Ag3VSe4 (P-43m)

Ag3VSe4 was modelled from Ag3TaSe4 (P-43m; itself a constructed crystal) by replacing Ta by V.

Method
The geometry is from r2SCAN (our DFT code, 500 eV cutoff) under symmetry constraints. Single-point runs followed with the hybrid HSE06 (VASP).

Computing times, on virtual CPUs of a shared AMD EPYC server
Method | k-points | One run
r2SCAN (our DFT code) | 4×4×4 | 26 s on 1 CPU
SCAN (VASP) | 4×4×4 | not given
HSE06 (VASP) | 2×2×2 | not given
One run is the wall time to compute the 8-atom cell from scratch, at fixed geometry with those k-points, plus any analysis of its bands, orbitals and charges, which differs between methods.

For the thermal conductivity, force constants were fitted to randomly displaced supercells, with k-meshes of their own, for the phonons' Boltzmann equation with three-phonon, four-phonon and isotope scattering. The crystal is perfect, ordered and at its 0 K volume, and conduction and scattering by electrons are left out. With r2SCAN or PBEsol, half of about 90 measured crystals came within a fifth and nine in ten within a factor of 2, not counting the softest and most anharmonic, for which no value is given. Heat that tunnels between modes is added, by Wigner's formula. A learned potential lacks long-range dipole forces, and is typically 10 to 25% from DFT.

Structure
The crystal is cubic (P-43m). Its primitive cell in POSCAR format:
Ag3VSe4
1.0
6.1617 0 0
0 6.1617 0
0 0 6.1617
Se Ag V
4 3 1
Direct
0.277 0.277 0.277
0.277 0.723 0.723
0.723 0.723 0.277
0.723 0.277 0.723
0 0.5 0.5
0.5 0 0.5
0.5 0.5 0
0.5 0.5 0.5

Properties
Method | Band gap (eV) | Formation energy (eV/atom) | Volume per atom (Å³) | Mean lattice thermal conductivity at 300 K (W/(m K))
r2SCAN | 0.75 | −0.392 | 29.24 | 1.30
HSE06 | 1.60 | n/a | n/a | n/a

In r2SCAN the gap is indirect; the valence edge is mainly Se p and Ag d; the conduction edge is mainly V d. With a new fit of force constants to other supercells, with denser k-meshes, and a denser mesh of phonons, r2SCAN gives a mean lattice thermal conductivity at 300 K of 1.41 W/(m K). The machine-learned potential PET-MAD-S 1.6+D3(BJ) disagrees on the mean lattice thermal conductivity at 300 K, giving 0.71 W/(m K). Local-orbital optB88-vdW in the program CP2K disagrees on the formation energy, giving −0.257 eV/atom.

Stability
At 0 K, r2SCAN finds no imaginary vibration at the zone centre.